Relaxed crystal structures

Cu2ZnGeTe2S2 (C2), relaxed in HSE06:
{"group": "C2", "cell": {"a": 12.612, "b": 5.67, "c": 5.67, "beta": 115.64}, "sites": [["Cu", "4c", 0.2498, 0, 0.3063], ["Zn", "2a", 0, 0.5264, 0], ["Ge", "2b", 0, 0.9656, 0.5], ["Te", "4c", 0.1356, 0.2377, 0.8769], ["S", "4c", 0.1208, 0.751, 0.3777]]}

Ag2ZnGeTe2S2 (C2), relaxed in HSE06:
{"group": "C2", "cell": {"a": 13.763, "b": 5.75, "c": 5.709, "beta": 113.7}, "sites": [["Ag", "4c", 0.2487, 0, 0.31], ["Zn", "2a", 0, 0.5258, 0], ["Ge", "2b", 0, 0.9723, 0.5], ["Te", "4c", 0.1239, 0.2395, 0.8647], ["S", "4c", 0.1032, 0.7547, 0.3634]]}

Cu2ZnSiTe2S2 (C2), relaxed in HSE06:
{"group": "C2", "cell": {"a": 12.491, "b": 5.625, "c": 5.598, "beta": 115.22}, "sites": [["Cu", "4c", 0.2494, 0, 0.3059], ["Zn", "2a", 0, 0.5226, 0], ["Si", "2b", 0, 0.9605, 0.5], ["Te", "4c", 0.1327, 0.2281, 0.8675], ["S", "4c", 0.1164, 0.7559, 0.382]]}

Cu2ZnGeTe2Se2 (C2), relaxed in HSE06:
{"group": "C2", "cell": {"a": 12.971, "b": 5.828, "c": 5.816, "beta": 115.97}, "sites": [["Cu", "4c", 0.2498, 0, 0.2786], ["Zn", "2a", 0, 0.5142, 0], ["Ge", "2b", 0, 0.9779, 0.5], ["Te", "4c", 0.1332, 0.2397, 0.8758], ["Se", "4c", 0.1246, 0.7516, 0.3797]]}

Cu2CdSiTe2S2 (C2), relaxed in HSE06:
{"group": "C2", "cell": {"a": 12.359, "b": 5.828, "c": 5.806, "beta": 115.84}, "sites": [["Cu", "4c", 0.2499, 0, 0.3018], ["Cd", "2a", 0, 0.5132, 0], ["Si", "2b", 0, 0.9557, 0.5], ["Te", "4c", 0.1379, 0.209, 0.859], ["S", "4c", 0.1224, 0.7622, 0.3993]]}

Ag2CdGeTe2S2 (C2), relaxed in HSE06:
{"group": "C2", "cell": {"a": 13.51, "b": 5.977, "c": 5.964, "beta": 114.55}, "sites": [["Ag", "4c", 0.249, 0, 0.3054], ["Cd", "2a", 0, 0.5024, 0], ["Ge", "2b", 0, 0.9584, 0.5], ["Te", "4c", 0.1299, 0.2118, 0.8532], ["S", "4c", 0.1086, 0.7548, 0.3774]]}
